Relaxed structures from a DFT study of the hcp Ru(0001) / Pd3Si-terminated Fe2P-type Pd2Si(0001) junction

They can include metastable forms and reference structures, such as a clean host or a free molecule. Learned potentials proposed many of the starting structures, and made any amorphous part.

The stack (Pd65Ru80Si31), relaxed in r2SCAN under constraints:
176
Lattice="11.013 0 0 -5.5065 9.5376 0 0 0 36" pbc="T T F"
Ru 0 1.59 6.5
Ru 2.753 1.59 6.5
Ru 5.507 1.59 6.5
Ru 8.26 1.59 6.5
Ru -1.377 3.974 6.5
Ru 1.377 3.974 6.5
Ru 4.13 3.974 6.5
Ru 6.883 3.974 6.5
Ru -2.753 6.358 6.5
Ru 0 6.358 6.5
Ru 2.753 6.358 6.5
Ru 5.507 6.358 6.5
Ru -4.13 8.743 6.5
Ru -1.377 8.743 6.5
Ru 1.377 8.743 6.5
Ru 4.13 8.743 6.5
Ru 0 0 8.61
Ru 2.753 0 8.61
Ru 5.507 0 8.61
Ru 8.26 0 8.61
Ru -1.377 2.384 8.61
Ru 1.377 2.384 8.61
Ru 4.13 2.384 8.61
Ru 6.883 2.384 8.61
Ru -2.753 4.769 8.61
Ru 0 4.769 8.61
Ru 2.753 4.769 8.61
Ru 5.507 4.769 8.61
Ru -4.13 7.153 8.61
Ru -1.377 7.153 8.61
Ru 1.377 7.153 8.61
Ru 4.13 7.153 8.61
Ru -0.005 1.594 10.725
Ru 2.755 1.579 10.725
Ru 5.511 1.593 10.731
Ru 8.258 1.59 10.736
Ru -1.387 3.965 10.716
Ru 1.379 3.973 10.703
Ru 4.132 3.972 10.717
Ru 6.88 3.97 10.721
Ru -2.765 6.367 10.714
Ru -0.008 6.36 10.72
Ru 2.755 6.353 10.719
Ru 5.517 6.357 10.722
Ru -4.128 8.739 10.733
Ru -1.383 8.749 10.719
Ru 1.381 8.743 10.714
Ru 4.128 8.75 10.715
Ru 0.001 0.005 12.836
Ru 1.39 2.392 12.826
Ru 4.124 2.383 12.838
Ru 0.021 4.742 12.812
Ru -2.761 4.79 12.826
Ru 2.749 4.752 12.835
Ru 5.483 4.768 12.847
Ru 1.373 7.148 12.825
Ru -1.415 7.18 12.826
Ru 4.147 7.161 12.82
Ru 0.013 9.524 12.83
Ru 2.744 0.004 12.874
Ru 6.9 2.376 12.881
Ru 9.615 2.382 12.872
Ru -4.131 7.162 12.879
Ru 2.76 9.529 12.854
Ru -0.099 6.327 14.836
Ru 2.812 6.377 14.849
Ru 0.042 1.611 14.874
Ru 5.472 1.55 14.887
Ru 1.4 3.941 14.895
Ru 4.087 3.942 14.901
Ru -1.386 4.055 14.869
Ru 6.882 4.06 14.884
Ru -2.756 6.356 14.944
Ru 5.481 6.385 14.906
Ru 1.403 8.719 14.887
Ru 4.14 8.715 14.875
Ru -1.35 8.759 14.92
Ru 2.759 1.612 14.951
Ru -4.191 8.744 14.991
Ru 8.253 1.516 15.078
Si -1.295 2.617 16.733
Si 6.739 2.559 16.723
Si 1.224 6.851 16.685
Si -2.733 9.493 16.904
Pd 2.768 4.902 17.049
Pd 5.491 4.729 17.132
Pd 6.343 0.223 17.25
Pd 10.368 0.407 17.191
Pd -0.041 4.774 17.183
Pd -1.049 7.428 17.232
Pd 4.232 2.214 17.311
Pd 1.35 2.319 17.305
Pd 8.23 4.696 17.339
Pd 3.168 7.879 17.281
Pd 6.208 7.417 17.354
Pd 8.342 0.53 19.142
Pd -1.185 2.999 19.115
Pd 6.765 2.958 19.098
Pd 1.309 6.308 19.117
Pd -4.067 9.515 19.056
Pd -1.292 9.464 19.112
Si 6.479 5.392 19.213
Pd 4.247 6.182 19.157
Pd -2.786 6.93 19.241
Si 4.713 8.521 19.169
Si -0.974 5.435 19.294
Pd 2.796 3.677 19.377
Si 0.963 8.615 19.377
Si 0.969 2.244 19.677
Si 4.601 2.219 19.669
Si 8.321 2.165 20.916
Pd 8.251 4.649 20.93
Pd 10.457 0.834 20.975
Pd 6.173 0.895 21.014
Pd 5.074 4.249 21.018
Pd 0.52 4.319 20.99
Si 2.806 5.466 20.962
Pd -0.547 7.338 20.969
Pd 6.048 7.433 20.97
Pd 2.845 7.903 20.976
Si -2.731 8.571 20.959
Pd 2.787 1.478 21.119
Pd 8.315 0.54 22.812
Pd -1.253 3.026 22.769
Pd 6.864 3.014 22.798
Pd 2.788 3.728 22.764
Pd 1.359 6.242 22.813
Pd 4.246 6.218 22.825
Pd -2.725 6.877 22.762
Pd -4.156 9.385 22.841
Pd -1.248 9.377 22.822
Si 0.956 2.198 22.921
Si 4.631 2.207 22.914
Si -0.884 5.389 22.869
Si 6.475 5.371 22.872
Si 0.979 8.565 22.884
Si 4.628 8.553 22.873
Pd -0.529 0.943 24.618
Pd 6.131 0.943 24.618
Pd 2.801 1.533 24.618
Si 8.307 2.199 24.618
Pd 0.625 4.122 24.618
Pd 4.977 4.122 24.618
Pd -2.706 4.712 24.618
Si 2.801 5.378 24.618
Pd -0.529 7.301 24.618
Pd 6.131 7.301 24.618
Pd 2.801 7.891 24.618
Si -2.706 8.557 24.618
Pd 8.307 0.528 26.42
Si 0.965 2.199 26.42
Si 4.636 2.199 26.42
Pd -1.258 3.035 26.42
Pd 6.86 3.035 26.42
Pd 2.801 3.707 26.42
Si -0.87 5.378 26.42
Si 6.472 5.378 26.42
Pd 1.354 6.214 26.42
Pd 4.248 6.214 26.42
Pd -2.706 6.886 26.42
Si 0.965 8.557 26.42
Si 4.636 8.557 26.42
Pd -4.153 9.393 26.42
Pd -1.258 9.393 26.42
Pd -0.529 0.943 28.222
Pd 6.131 0.943 28.222
Pd 2.801 1.533 28.222
Si 8.307 2.199 28.222
Pd 0.625 4.122 28.222
Pd 4.977 4.122 28.222
Pd -2.706 4.712 28.222
Si 2.801 5.378 28.222
Pd -0.529 7.301 28.222
Pd 6.131 7.301 28.222
Pd 2.801 7.891 28.222
Si -2.706 8.557 28.222

The stack (Pd67Ru80Si32), relaxed in r2SCAN under constraints:
179
Lattice="11.013 0 0 -5.5065 9.5376 0 0 0 36" pbc="T T F"
Ru 0 1.59 6.5
Ru 2.753 1.59 6.5
Ru 5.507 1.59 6.5
Ru 8.26 1.59 6.5
Ru -1.377 3.974 6.5
Ru 1.377 3.974 6.5
Ru 4.13 3.974 6.5
Ru 6.883 3.974 6.5
Ru -2.753 6.358 6.5
Ru 0 6.358 6.5
Ru 2.753 6.358 6.5
Ru 5.507 6.358 6.5
Ru -4.13 8.743 6.5
Ru -1.377 8.743 6.5
Ru 1.377 8.743 6.5
Ru 4.13 8.743 6.5
Ru 0 0 8.61
Ru 2.753 0 8.61
Ru 5.507 0 8.61
Ru 8.26 0 8.61
Ru -1.377 2.384 8.61
Ru 1.377 2.384 8.61
Ru 4.13 2.384 8.61
Ru 6.883 2.384 8.61
Ru -2.753 4.769 8.61
Ru 0 4.769 8.61
Ru 2.753 4.769 8.61
Ru 5.507 4.769 8.61
Ru -4.13 7.153 8.61
Ru -1.377 7.153 8.61
Ru 1.377 7.153 8.61
Ru 4.13 7.153 8.61
Ru 0.007 1.575 10.712
Ru 2.766 1.591 10.712
Ru 5.503 1.596 10.719
Ru 8.246 1.575 10.718
Ru -1.375 3.982 10.719
Ru 1.367 3.978 10.725
Ru 4.136 3.964 10.718
Ru 6.875 3.971 10.717
Ru -2.741 6.362 10.717
Ru -0.016 6.352 10.721
Ru 2.758 6.369 10.72
Ru 5.492 6.357 10.725
Ru -4.139 8.748 10.721
Ru -1.379 8.731 10.731
Ru 1.384 8.739 10.722
Ru 4.134 8.742 10.729
Ru 2.751 0.009 12.841
Ru 5.514 0.012 12.82
Ru 1.405 2.376 12.822
Ru 9.632 2.363 12.788
Ru 2.769 4.777 12.807
Ru 8.243 4.776 12.81
Ru 1.36 7.133 12.825
Ru -4.131 7.154 12.812
Ru 4.131 2.378 12.871
Ru 6.857 2.391 12.85
Ru 5.498 4.746 12.853
Ru -0.013 4.783 12.866
Ru -1.371 7.134 12.887
Ru 4.133 7.176 12.879
Ru 2.772 9.526 12.872
Ru 5.505 9.526 12.89
Ru 2.779 1.585 14.925
Ru 5.502 1.573 14.932
Ru 0.026 1.668 14.856
Ru 8.235 1.651 14.869
Ru -1.484 3.89 14.863
Ru 1.445 3.949 14.867
Ru 4.092 3.961 14.913
Ru 6.904 3.977 14.933
Ru -2.841 6.317 14.926
Ru 2.719 6.328 14.868
Ru 5.558 6.325 14.884
Ru -4.047 8.705 14.918
Ru 1.338 8.71 14.853
Ru -1.374 8.816 14.893
Ru 0.041 6.363 15.017
Ru 4.14 8.742 15.059
Si 0.517 0.314 16.747
Si -0.084 4.122 16.708
Si 7.908 0.293 16.786
Si 4.224 6.702 16.828
Si -1.741 7.385 16.792
Pd 9.683 2.081 17.202
Pd 5.448 4.752 17.153
Pd 2.52 4.911 17.249
Pd 0.013 9.35 17.157
Pd 1.466 2.443 17.275
Pd 4.189 2.39 17.285
Pd -2.578 4.79 17.337
Pd 2.034 7.548 17.26
Pd 6.916 2.327 17.438
Pd 6.755 7.21 17.36
Pd -2.734 9.511 17.521
Pd -0.12 6.041 17.893
Pd 4.318 8.853 17.946
Si 2.948 1.866 19.313
Pd 0.76 0.916 19.415
Pd -0.399 3.64 19.412
Pd -2.004 7.438 19.388
Pd 4.887 6.685 19.502
Pd 4.839 0.505 19.615
Pd 3.649 4.123 19.553
Pd 6.519 4.276 19.555
Si 1.495 5.135 19.618
Si -4.256 8.147 19.637
Pd 8.911 1.168 19.711
Si -2.28 5.092 19.709
Si 6.705 1.968 19.791
Pd 0.966 7.554 19.784
Si 3.119 8.34 20.087
Si -0.482 1.961 21.286
Pd 1.736 3.002 21.269
Si 5.02 5.056 21.34
Pd -0.564 5.753 21.336
Si -0.661 8.314 21.325
Pd -2.868 9.396 21.347
Pd 8.414 3.327 21.399
Pd 2.815 6.233 21.396
Pd 7.159 6.358 21.351
Pd 5.066 8.915 21.392
Pd 7.013 0.16 21.46
Pd 5.025 2.586 21.471
Pd 0.916 7.452 23.136
Pd 4.894 0.386 23.207
Pd 0.892 1.077 23.194
Pd 9.035 1.103 23.152
Si 3.101 1.909 23.206
Pd -0.458 3.578 23.17
Pd 3.529 4.237 23.198
Pd 6.444 4.281 23.203
Pd 4.969 6.752 23.182
Pd -1.974 7.413 23.192
Si 3.147 8.293 23.25
Si 6.776 1.921 23.283
Si -2.323 5.072 23.258
Si 1.324 5.113 23.255
Si -4.199 8.261 23.282
Si -0.535 1.908 25.001
Pd 4.972 2.575 25.001
Pd 1.642 3.165 25.001
Pd 8.302 3.165 25.001
Si 4.972 5.088 25.001
Pd -0.535 5.754 25.001
Pd 2.796 6.344 25.001
Pd 7.148 6.344 25.001
Si -0.535 8.267 25.001
Pd 4.972 8.933 25.001
Pd -2.711 9.523 25.001
Pd 1.642 9.523 25.001
Pd 4.972 0.4 26.803
Pd 0.912 1.073 26.803
Pd 9.031 1.073 26.803
Si 3.136 1.908 26.803
Si 6.807 1.908 26.803
Pd -0.535 3.58 26.803
Pd 3.525 4.252 26.803
Pd 6.419 4.252 26.803
Si -2.37 5.088 26.803
Si 1.301 5.088 26.803
Pd 4.972 6.759 26.803
Pd -1.982 7.431 26.803
Pd 0.912 7.431 26.803
Si -4.206 8.267 26.803
Si 3.136 8.267 26.803
Si -0.535 1.908 28.605
Pd 4.972 2.575 28.605
Pd 1.642 3.165 28.605
Pd 8.302 3.165 28.605
Si 4.972 5.088 28.605
Pd -0.535 5.754 28.605
Pd 2.796 6.344 28.605
Pd 7.148 6.344 28.605
Si -0.535 8.267 28.605
Pd 4.972 8.933 28.605
Pd -2.711 9.523 28.605
Pd 1.642 9.523 28.605

The stack (Pd65Ru80Si31), relaxed in r2SCAN under constraints:
176
Lattice="11.013 0 0 -5.5065 9.5376 0 0 0 36" pbc="T T F"
Ru 0 1.59 6.5
Ru 2.753 1.59 6.5
Ru 5.507 1.59 6.5
Ru 8.26 1.59 6.5
Ru -1.377 3.974 6.5
Ru 1.377 3.974 6.5
Ru 4.13 3.974 6.5
Ru 6.883 3.974 6.5
Ru -2.753 6.358 6.5
Ru 0 6.358 6.5
Ru 2.753 6.358 6.5
Ru 5.507 6.358 6.5
Ru -4.13 8.743 6.5
Ru -1.377 8.743 6.5
Ru 1.377 8.743 6.5
Ru 4.13 8.743 6.5
Ru 0 0 8.61
Ru 2.753 0 8.61
Ru 5.507 0 8.61
Ru 8.26 0 8.61
Ru -1.377 2.384 8.61
Ru 1.377 2.384 8.61
Ru 4.13 2.384 8.61
Ru 6.883 2.384 8.61
Ru -2.753 4.769 8.61
Ru 0 4.769 8.61
Ru 2.753 4.769 8.61
Ru 5.507 4.769 8.61
Ru -4.13 7.153 8.61
Ru -1.377 7.153 8.61
Ru 1.377 7.153 8.61
Ru 4.13 7.153 8.61
Ru 0.001 1.588 10.721
Ru 2.738 1.59 10.717
Ru 5.52 1.587 10.701
Ru 8.257 1.593 10.728
Ru -1.381 3.978 10.726
Ru 1.367 3.978 10.715
Ru 4.13 3.987 10.711
Ru 6.886 3.971 10.731
Ru -2.747 6.352 10.728
Ru -0.001 6.358 10.73
Ru 2.752 6.361 10.716
Ru 5.508 6.351 10.727
Ru -4.133 8.747 10.734
Ru -1.381 8.741 10.718
Ru 1.375 8.733 10.716
Ru 4.141 8.742 10.723
Ru 2.748 0.008 12.845
Ru -1.373 2.395 12.847
Ru 1.343 2.408 12.843
Ru 4.151 2.381 12.769
Ru 2.723 4.793 12.831
Ru -4.098 7.134 12.837
Ru -1.373 7.169 12.848
Ru 4.136 7.157 12.836
Ru 0.009 9.532 12.816
Ru 2.754 9.503 12.824
Ru 11.008 0.007 12.867
Ru 6.873 2.389 12.863
Ru -0.003 4.778 12.862
Ru 5.521 4.75 12.859
Ru 8.257 4.759 12.868
Ru 1.375 7.154 12.863
Ru 4.022 3.926 14.845
Ru 5.449 1.542 14.884
Ru 8.28 1.519 14.864
Ru -0.039 1.659 14.923
Ru 2.748 1.676 14.866
Ru -1.367 4.014 14.911
Ru 1.342 3.983 14.918
Ru -2.725 6.35 14.917
Ru 2.763 6.393 14.921
Ru 5.556 6.382 14.874
Ru -4.105 8.673 14.909
Ru 1.369 8.728 14.914
Ru 4.112 8.718 14.895
Ru -1.39 8.777 14.874
Ru 6.908 3.985 15.044
Ru -0.059 6.346 14.951
Si 6.845 2.113 16.74
Si 5.16 4.684 16.705
Si 2.296 0.496 16.808
Si 1.262 7.1 16.922
Pd 10.999 0.004 17.032
Pd 4.107 2.411 17.248
Pd 9.223 2.573 17.187
Pd 2.747 4.918 17.194
Pd 4.458 7.062 17.228
Pd -2.336 7.919 17.231
Pd -0.066 9.498 17.213
Pd 2.712 9.472 17.227
Pd -0.971 5.306 17.343
Pd 7.094 5.764 17.278
Pd 1.081 2.643 17.383
Pd 6.622 1.691 19.103
Pd 5.128 4.287 19.115
Pd -0.276 7.404 19.08
Pd 2.509 7.382 19.119
Pd -4.445 8.021 19.118
Pd 2.601 0.925 19.156
Si -0.706 3.405 19.176
Si 2.869 3.358 19.205
Pd 8.076 4.133 19.209
Si -2.528 6.477 19.214
Pd 1.047 4.894 19.27
Pd -0.371 1.087 19.374
Si 4.798 0.171 19.532
Si 8.47 0.186 19.547
Si 4.752 6.581 19.541
Pd 4.389 2.216 20.939
Si 6.595 3.389 20.945
Si 1.145 0.129 20.963
Pd 1.254 2.694 21.038
Pd 3.238 5.265 21.01
Pd -1.122 5.375 21.005
Pd 6.677 5.869 20.975
Si 1.075 6.557 20.985
Pd -2.262 8.322 20.969
Pd 4.44 8.453 21.048
Pd 1.104 9.051 21.04
Pd 8.736 2.124 21.074
Pd -0.324 1.028 22.796
Pd 2.578 0.978 22.796
Pd 6.565 1.705 22.804
Si -0.737 3.37 22.808
Pd 5.161 4.209 22.799
Pd 8.045 4.197 22.828
Pd 1.081 4.881 22.816
Pd -0.338 7.387 22.831
Pd 2.548 7.384 22.821
Pd -4.41 8.042 22.823
Si 4.775 0.174 22.939
Si 8.442 0.214 22.912
Si 2.926 3.357 22.869
Si -2.567 6.534 22.879
Si 4.767 6.534 22.907
Si 1.1 0.184 24.628
Pd 4.43 2.107 24.628
Pd 8.783 2.107 24.628
Pd 1.1 2.697 24.628
Si 6.606 3.364 24.628
Pd -1.076 5.286 24.628
Pd 3.276 5.286 24.628
Pd 6.606 5.876 24.628
Si 1.1 6.543 24.628
Pd -2.23 8.465 24.628
Pd 4.43 8.465 24.628
Pd 1.1 9.056 24.628
Si 4.771 0.184 26.43
Si 8.442 0.184 26.43
Pd -0.347 1.02 26.43
Pd 2.547 1.02 26.43
Pd 6.606 1.692 26.43
Si -0.736 3.364 26.43
Si 2.935 3.364 26.43
Pd 5.159 4.199 26.43
Pd 8.054 4.199 26.43
Pd 1.1 4.872 26.43
Si -2.571 6.543 26.43
Si 4.771 6.543 26.43
Pd -0.347 7.378 26.43
Pd 2.547 7.378 26.43
Pd -4.407 8.051 26.43
Si 1.1 0.184 28.232
Pd 4.43 2.107 28.232
Pd 8.783 2.107 28.232
Pd 1.1 2.697 28.232
Si 6.606 3.364 28.232
Pd -1.076 5.286 28.232
Pd 3.276 5.286 28.232
Pd 6.606 5.876 28.232
Si 1.1 6.543 28.232
Pd -2.23 8.465 28.232
Pd 4.43 8.465 28.232
Pd 1.1 9.056 28.232

The stack (Pd67Ru80Si32), relaxed in r2SCAN under constraints:
179
Lattice="11.013 0 0 -5.5065 9.5376 0 0 0 36" pbc="T T F"
Ru 0 1.59 6.5
Ru 2.753 1.59 6.5
Ru 5.507 1.59 6.5
Ru 8.26 1.59 6.5
Ru -1.377 3.974 6.5
Ru 1.377 3.974 6.5
Ru 4.13 3.974 6.5
Ru 6.883 3.974 6.5
Ru -2.753 6.358 6.5
Ru 0 6.358 6.5
Ru 2.753 6.358 6.5
Ru 5.507 6.358 6.5
Ru -4.13 8.743 6.5
Ru -1.377 8.743 6.5
Ru 1.377 8.743 6.5
Ru 4.13 8.743 6.5
Ru 0 0 8.61
Ru 2.753 0 8.61
Ru 5.507 0 8.61
Ru 8.26 0 8.61
Ru -1.377 2.384 8.61
Ru 1.377 2.384 8.61
Ru 4.13 2.384 8.61
Ru 6.883 2.384 8.61
Ru -2.753 4.769 8.61
Ru 0 4.769 8.61
Ru 2.753 4.769 8.61
Ru 5.507 4.769 8.61
Ru -4.13 7.153 8.61
Ru -1.377 7.153 8.61
Ru 1.377 7.153 8.61
Ru 4.13 7.153 8.61
Ru -0.006 1.581 10.721
Ru 2.746 1.586 10.715
Ru 5.528 1.583 10.711
Ru 8.26 1.591 10.742
Ru -1.387 3.978 10.721
Ru 1.374 3.976 10.715
Ru 4.134 3.999 10.711
Ru 6.889 3.977 10.729
Ru -2.757 6.35 10.721
Ru -0.004 6.357 10.727
Ru 2.761 6.357 10.708
Ru 5.508 6.358 10.741
Ru -4.141 8.743 10.721
Ru -1.377 8.74 10.715
Ru 4.138 8.748 10.729
Ru 1.378 8.752 10.708
Ru 4.16 2.403 12.733
Ru -1.358 2.402 12.85
Ru 1.351 2.376 12.819
Ru -0.009 4.735 12.833
Ru 2.747 4.793 12.834
Ru -4.106 7.163 12.85
Ru -1.411 7.164 12.834
Ru 1.407 7.173 12.818
Ru -2.773 9.522 12.82
Ru 0.015 9.524 12.835
Ru 6.883 2.393 12.878
Ru -2.741 4.777 12.896
Ru 5.514 4.766 12.877
Ru 4.113 7.164 12.853
Ru 2.753 9.518 12.853
Ru 5.497 9.533 12.885
Ru 2.804 1.622 14.799
Ru 0.031 6.376 14.812
Ru 5.415 1.536 14.879
Ru 8.325 1.55 14.895
Ru 1.41 3.922 14.895
Ru 4.037 3.922 14.876
Ru 6.912 3.992 14.948
Ru 2.752 6.377 14.922
Ru 5.506 6.436 14.896
Ru 1.39 8.734 14.923
Ru 4.09 8.72 14.942
Ru -1.407 8.8 14.897
Ru -0.021 1.597 14.952
Ru -1.42 3.948 14.963
Ru -2.799 6.334 14.963
Ru -4.135 8.721 14.953
Si 6.798 1.712 16.748
Si 0.212 4.917 16.703
Si 4.885 5.027 16.746
Si -1.138 7.263 16.702
Si 1.877 1.076 16.804
Pd 1.221 7.063 17.148
Pd 5.401 9.474 17.202
Pd 8.986 2.591 17.333
Pd 2.614 4.657 17.348
Pd 6.737 6.479 17.334
Pd 3.984 2.303 17.352
Pd -0.17 9.475 17.354
Pd 4.048 7.094 17.508
Pd 2.664 9.49 17.499
Pd 6.582 3.796 17.615
Pd 0.591 2.798 17.694
Pd -2.788 8.639 17.694
Pd -1.876 5.275 17.763
Pd 2.075 1.19 19.412
Pd 6.15 1.778 19.414
Pd 4.618 4.44 19.41
Pd 0.555 5.039 19.359
Pd -0.863 7.495 19.361
Si 4.273 0.328 19.531
Pd 10.137 1.17 19.532
Si 2.425 3.53 19.516
Pd 6.08 8.189 19.533
Si -1.245 3.486 19.647
Si -3.11 6.711 19.645
Pd 2.088 7.56 19.588
Si 7.957 0.311 19.845
Pd 7.618 4.392 19.896
Si 4.248 6.733 19.859
Pd 3.909 2.272 21.243
Si 0.647 0.371 21.263
Pd 0.671 2.884 21.276
Si 6 3.462 21.273
Pd 2.696 5.321 21.288
Si 0.592 6.694 21.251
Pd -2.679 8.662 21.279
Pd 0.463 9.206 21.287
Pd 8.24 2.162 21.391
Pd -1.489 5.504 21.379
Pd 6.006 6.051 21.39
Pd 3.969 8.657 21.4
Pd 2.056 1.183 23.11
Pd 10.205 1.211 23.131
Pd 6.078 1.844 23.131
Pd 4.642 4.343 23.133
Pd 7.547 4.354 23.086
Pd 0.617 5.044 23.149
Pd -0.825 7.549 23.149
Pd 2.054 7.54 23.091
Pd 6.147 8.228 23.132
Si 4.26 0.338 23.21
Si 7.953 0.352 23.232
Si -1.227 3.548 23.157
Si 2.427 3.518 23.208
Si -3.045 6.7 23.155
Si 4.282 6.709 23.232
Si 0.609 0.349 24.94
Pd 3.939 2.272 24.94
Pd 8.292 2.272 24.94
Pd 0.609 2.862 24.94
Si 6.115 3.528 24.94
Pd -1.567 5.451 24.94
Pd 2.785 5.451 24.94
Pd 6.115 6.041 24.94
Si 0.609 6.707 24.94
Pd -2.721 8.63 24.94
Pd 3.939 8.63 24.94
Pd 0.609 9.22 24.94
Si 4.28 0.349 26.741
Si 7.951 0.349 26.741
Pd 2.056 1.185 26.741
Pd 10.175 1.185 26.741
Pd 6.115 1.857 26.741
Si -1.227 3.528 26.741
Si 2.444 3.528 26.741
Pd 4.668 4.364 26.741
Pd 7.563 4.364 26.741
Pd 0.609 5.036 26.741
Si -3.062 6.707 26.741
Si 4.28 6.707 26.741
Pd -0.838 7.543 26.741
Pd 2.056 7.543 26.741
Pd 6.115 8.215 26.741
Si 0.609 0.349 28.543
Pd 3.939 2.272 28.543
Pd 8.292 2.272 28.543
Pd 0.609 2.862 28.543
Si 6.115 3.528 28.543
Pd -1.567 5.451 28.543
Pd 2.785 5.451 28.543
Pd 6.115 6.041 28.543
Si 0.609 6.707 28.543
Pd -2.721 8.63 28.543
Pd 3.939 8.63 28.543
Pd 0.609 9.22 28.543

The stack (Pd63Ru80Si30), relaxed in r2SCAN under constraints:
173
Lattice="11.013 0 0 -5.5065 9.5376 0 0 0 36" pbc="T T F"
Ru 0 1.59 6.5
Ru 2.753 1.59 6.5
Ru 5.507 1.59 6.5
Ru 8.26 1.59 6.5
Ru -1.377 3.974 6.5
Ru 1.377 3.974 6.5
Ru 4.13 3.974 6.5
Ru 6.883 3.974 6.5
Ru -2.753 6.358 6.5
Ru 0 6.358 6.5
Ru 2.753 6.358 6.5
Ru 5.507 6.358 6.5
Ru -4.13 8.743 6.5
Ru -1.377 8.743 6.5
Ru 1.377 8.743 6.5
Ru 4.13 8.743 6.5
Ru 0 0 8.61
Ru 2.753 0 8.61
Ru 5.507 0 8.61
Ru 8.26 0 8.61
Ru -1.377 2.384 8.61
Ru 1.377 2.384 8.61
Ru 4.13 2.384 8.61
Ru 6.883 2.384 8.61
Ru -2.753 4.769 8.61
Ru 0 4.769 8.61
Ru 2.753 4.769 8.61
Ru 5.507 4.769 8.61
Ru -4.13 7.153 8.61
Ru -1.377 7.153 8.61
Ru 1.377 7.153 8.61
Ru 4.13 7.153 8.61
Ru 2.736 1.597 10.712
Ru 5.511 1.598 10.705
Ru 8.276 1.599 10.713
Ru 1.378 3.976 10.749
Ru 4.126 3.986 10.731
Ru 6.89 3.984 10.716
Ru -2.769 6.35 10.725
Ru -0.004 6.341 10.712
Ru 2.761 6.35 10.732
Ru 5.502 6.356 10.738
Ru -4.146 8.735 10.726
Ru -1.382 8.741 10.693
Ru 1.386 8.743 10.705
Ru 4.141 8.745 10.716
Ru -0.002 1.592 10.752
Ru -1.376 3.972 10.753
Ru 5.512 0.004 12.766
Ru 8.269 0.004 12.809
Ru 4.124 2.384 12.793
Ru 6.891 2.393 12.809
Ru 1.37 7.15 12.792
Ru -1.383 7.169 12.786
Ru -2.744 9.527 12.786
Ru -1.368 2.39 12.909
Ru 1.364 2.395 12.895
Ru 0.002 4.755 12.896
Ru 2.756 4.77 12.871
Ru 5.515 4.755 12.88
Ru 8.258 4.77 12.874
Ru 6.869 7.145 12.878
Ru 4.122 7.17 12.879
Ru 5.504 9.536 12.877
Ru 2.78 1.546 14.803
Ru 5.498 1.618 14.821
Ru 8.217 1.565 14.843
Ru -0.027 6.406 14.805
Ru 1.397 8.722 14.824
Ru -1.364 8.752 14.805
Ru 4.21 3.865 14.918
Ru 6.842 3.9 14.913
Ru -2.68 6.395 14.9
Ru 2.696 6.481 14.912
Ru 4.042 8.744 14.915
Ru -4.059 8.791 14.902
Ru 0.019 1.577 15.025
Ru -1.377 4 15.025
Ru 1.391 3.984 15.021
Ru 5.3 6.24 14.988
Si 6.704 7.049 16.653
Si 5.6 0.053 16.781
Si 0.074 3.222 16.991
Pd 3.501 5.217 17.147
Pd 2.141 1.917 17.23
Pd 9.009 2.044 17.247
Pd 5.694 2.677 17.183
Pd 7.953 5.044 17.235
Pd 0.032 5.666 17.235
Pd -2.183 8.29 17.216
Pd 2.394 8.323 17.188
Pd 5.587 9.13 17.233
Si 3.829 3.269 18.683
Si 1.992 6.438 18.736
Pd 4.213 0.905 18.796
Pd 7.049 0.883 18.839
Pd 0.123 7.969 18.8
Si 9.283 0.066 18.91
Si 7.463 3.242 18.92
Pd 1.602 4.08 18.886
Pd 5.645 4.806 18.892
Pd 4.238 7.259 18.896
Si 1.956 0.101 18.98
Si -1.682 6.417 18.978
Pd -3.933 7.259 19.011
Pd 0.102 1.614 19.071
Pd -1.287 4.069 19.072
Si 5.645 0.08 20.656
Pd 2.39 2.033 20.693
Pd 8.901 1.979 20.742
Pd 5.629 2.578 20.669
Si 0.205 3.293 20.745
Pd 7.776 5.126 20.744
Pd 3.435 5.179 20.692
Pd 0.262 5.821 20.68
Si 5.584 6.4 20.708
Pd 2.284 8.336 20.669
Pd -2.016 8.387 20.685
Pd 5.592 8.938 20.745
Si 1.972 0.079 22.488
Si 9.298 0.074 22.489
Pd 4.201 0.904 22.507
Pd 7.069 0.897 22.511
Pd 0.139 1.588 22.498
Si 3.813 3.245 22.485
Si 7.469 3.246 22.496
Pd -1.3 4.104 22.494
Pd 1.596 4.092 22.534
Pd 5.624 4.754 22.518
Si -1.701 6.437 22.486
Si 1.968 6.443 22.503
Pd -3.923 7.269 22.489
Pd 4.181 7.265 22.519
Pd 0.126 7.948 22.503
Si 5.639 0.074 24.315
Pd 2.308 1.997 24.315
Pd 8.969 1.997 24.315
Pd 5.639 2.587 24.315
Si 0.132 3.253 24.315
Pd 3.462 5.176 24.315
Pd 7.815 5.176 24.315
Pd 0.132 5.766 24.315
Si 5.639 6.432 24.315
Pd -2.044 8.355 24.315
Pd 2.308 8.355 24.315
Pd 5.639 8.945 24.315
Si 1.968 0.074 26.116
Si 9.31 0.074 26.116
Pd 4.192 0.91 26.116
Pd 7.086 0.91 26.116
Pd 0.132 1.582 26.116
Si 3.803 3.253 26.116
Si 7.474 3.253 26.116
Pd -1.315 4.089 26.116
Pd 1.579 4.089 26.116
Pd 5.639 4.761 26.116
Si -1.703 6.432 26.116
Si 1.968 6.432 26.116
Pd -3.927 7.268 26.116
Pd 4.192 7.268 26.116
Pd 0.132 7.941 26.116
Si 5.639 0.074 27.918
Pd 2.308 1.997 27.918
Pd 8.969 1.997 27.918
Pd 5.639 2.587 27.918
Si 0.132 3.253 27.918
Pd 3.462 5.176 27.918
Pd 7.815 5.176 27.918
Pd 0.132 5.766 27.918
Si 5.639 6.432 27.918
Pd -2.044 8.355 27.918
Pd 2.308 8.355 27.918
Pd 5.639 8.945 27.918
